Relaxed crystal structures

ZrIrB (P-62m), relaxed in r2SCAN:
{"group": "P-62m", "cell": {"a": 6.343, "c": 3.501}, "sites": [["Zr", "3g", 0.585, 0, 0.5], ["Ir", "3f", 0.2445, 0, 0], ["B", "2c", "1/3", "2/3", 0], ["B", "1b", 0, 0, 0.5]]}

ZrReB (P-62m), relaxed in r2SCAN:
{"group": "P-62m", "cell": {"a": 6.58, "c": 3.3}, "sites": [["Zr", "3g", 0.5997, 0, 0.5], ["Re", "3f", 0.2502, 0, 0], ["B", "2c", "1/3", "2/3", 0], ["B", "1b", 0, 0, 0.5]]}
